Relaxed crystal structures

YbTaO4 (P2/c), relaxed in r2SCAN:
{"group": "P2/c", "cell": {"a": 5.073, "b": 5.389, "c": 5.248, "beta": 96.17}, "sites": [["Yb", "2e", 0, 0.2346, 0.25], ["Ta", "2f", 0.5, 0.6994, 0.25], ["O", "4g", 0.2502, 0.0778, 0.5942], ["O", "4g", 0.2656, 0.4379, 0.9923]]}

PaTaO5 (Pmma), relaxed in r2SCAN:
{"group": "Pmma", "cell": {"a": 7.589, "b": 4.027, "c": 6.502}, "sites": [["Pa", "2e", 0.25, 0, 0.0471], ["Ta", "2c", 0, 0, 0.5], ["O", "2e", 0.25, 0, 0.4137], ["O", "4i", 0.958, 0, 0.1969], ["O", "2f", 0.25, 0.5, 0.0525], ["O", "2d", 0, 0.5, 0.5]]}
